Relaxed structures: Pnma SrY2O4(100) on P63/mmc MoSe2(0001)

1 cell of SrY2O4(100) on 4 of MoSe2(0001), with [010] along [11-20]; the film is strained by −2.8% and −3.5% in the plane and +2.5% along its normal. The learned potential PET-MAD placed the film on the substrate, for up to three pairs of terminations. DFT then relaxed up to 6 Å on each side of the interface, with the rest of the substrate held and the rest of the film rigid, and the same atoms of each slab alone.

The interface (16 Mo, 32 O, 32 Se, 8 Sr and 16 Y atoms), relaxed in r2SCAN+rVV10:
104
Lattice="3.31 0 0 0 11.466 0 0 0 60.48" pbc="T T F"
Se 1.66 0.955 7.357
Se 0.005 3.822 7.357
Se 1.66 6.688 7.357
Se 0.005 9.555 7.357
Mo 0.003 1.91 9.012
Mo 1.658 4.777 9.012
Mo 0.003 7.643 9.012
Mo 1.658 10.51 9.012
Se 1.657 0.954 10.661
Se 0.002 3.82 10.661
Se 1.657 6.687 10.661
Se 0.002 9.553 10.661
Se 0 1.911 13.946
Se 1.655 4.777 13.946
Se 0 7.644 13.946
Se 1.655 10.51 13.946
Mo 1.655 0.956 15.605
Mo 0 3.822 15.605
Mo 1.655 6.688 15.605
Mo 0 9.555 15.605
Se 0 1.911 17.264
Se 1.655 4.777 17.264
Se 0 7.644 17.264
Se 1.655 10.51 17.264
Se 1.655 0.956 20.509
Se 0 3.822 20.509
Se 1.655 6.688 20.509
Se 0 9.555 20.509
Mo 0 1.911 22.168
Mo 1.655 4.777 22.168
Mo 0 7.644 22.168
Mo 1.655 10.51 22.168
Se 1.655 0.956 23.827
Se 0 3.822 23.827
Se 1.655 6.688 23.827
Se 0 9.555 23.827
Se 0.01 1.911 27.041
Se 1.665 10.492 27.037
Se 1.665 4.796 27.056
Se 0.01 7.639 27.071
Mo 1.665 0.926 28.686
Mo 0.01 3.839 28.702
Mo 1.665 6.693 28.732
Mo 0.01 9.559 28.709
Se 0.01 1.911 30.306
Se 1.665 4.778 30.38
Se 0.01 7.66 30.393
Se 1.665 10.493 30.377
Sr 1.667 1.231 33.015
O 0.013 10.869 33.172
O 0.013 2.849 33.946
Y 1.668 9.967 34.479
O 1.668 7.833 34.644
Y 1.668 4.327 34.653
O 1.668 0.6 35.385
O 0.013 5.378 35.4
Y 0.013 7.469 36.039
O 0.013 9.727 36.104
Y 0.013 1.726 36.177
O 1.668 3.272 36.581
O 1.668 6.748 37.549
Sr 0.013 4.784 37.923
Sr 1.668 10.4 37.902
O 0.012 1.015 38.272
O 0.014 9.017 39.193
Y 1.667 1.721 39.684
O 1.669 3.936 39.701
Y 1.668 7.476 39.671
O 0.014 6.264 40.329
O 1.668 11.239 40.638
O 0.012 2.097 41.26
Y 0.013 4.31 41.277
Y 0.013 10.021 41.288
O 1.668 8.481 41.768
O 1.668 5.025 42.669
Sr 0.012 7.059 43.04
Sr 1.667 1.325 43.062
O 0.014 10.757 43.434
O 0.013 2.746 44.337
Y 1.668 4.286 44.815
O 1.668 7.827 44.843
Y 1.67 10.042 44.825
O 0.013 5.501 45.468
O 1.669 0.525 45.779
Y 0.013 1.74 46.432
Y 0.013 7.453 46.419
O 0.014 9.666 46.401
O 1.669 3.282 46.908
O 1.668 6.757 47.826
Sr 0.014 4.66 48.208
Sr 1.667 10.511 48.192
O 0.013 1.014 48.539
O 0.013 8.997 49.52
Y 1.668 7.443 49.934
O 1.67 4.009 49.985
Y 1.669 1.748 50.05
O 0.013 6.341 50.724
O 1.668 11.109 50.692
O 0.014 2.115 51.422
Y 0.014 10.051 51.447
Y 0.015 4.246 51.638
O 1.667 8.592 52.214
O 1.669 5.201 52.895
Sr 0.015 6.945 53.137

The strained slab of Pnma SrY2O4(100) alone (32 O, 8 Sr and 16 Y atoms), relaxed in r2SCAN+rVV10:
56
Lattice="3.31 0 0 0 11.466 0 0 0 33.6" pbc="T T F"
Sr 1.67 1.235 6.736
O 0.015 10.938 6.934
O 0.015 2.897 7.617
Y 1.67 10.003 8.216
Y 1.67 4.347 8.411
O 1.67 7.871 8.415
O 1.67 0.652 9.1
O 0.015 5.404 9.149
Y 0.015 7.504 9.795
Y 0.015 1.736 9.924
O 0.015 9.773 9.856
O 1.67 3.287 10.322
O 1.67 6.765 11.303
Sr 0.015 4.807 11.674
Sr 1.67 10.416 11.656
O 0.014 1.035 12.015
O 0.016 9.035 12.943
Y 1.669 1.739 13.433
O 1.671 3.954 13.45
Y 1.67 7.494 13.42
O 0.016 6.282 14.078
O 1.67 11.257 14.387
O 0.014 2.115 15.009
Y 0.015 4.328 15.026
Y 0.015 10.039 15.037
O 1.67 8.499 15.517
O 1.67 5.043 16.418
Sr 1.669 1.343 16.811
Sr 0.014 7.077 16.789
O 0.016 10.775 17.183
O 0.015 2.764 18.086
Y 1.67 4.304 18.564
O 1.67 7.845 18.592
Y 1.672 10.06 18.574
O 0.015 5.519 19.217
O 1.671 0.543 19.528
Y 0.015 1.758 20.181
Y 0.015 7.471 20.169
O 0.016 9.684 20.15
O 1.671 3.3 20.657
O 1.67 6.775 21.575
Sr 1.669 10.529 21.941
Sr 0.016 4.678 21.957
O 0.015 1.032 22.288
O 0.015 9.015 23.269
O 1.672 4.027 23.735
Y 1.67 7.461 23.683
Y 1.671 1.766 23.799
O 1.67 11.127 24.442
O 0.016 6.359 24.473
O 0.016 2.133 25.171
Y 0.016 10.069 25.196
Y 0.017 4.264 25.387
O 1.669 8.61 25.963
O 1.671 5.219 26.644
Sr 0.017 6.963 26.886
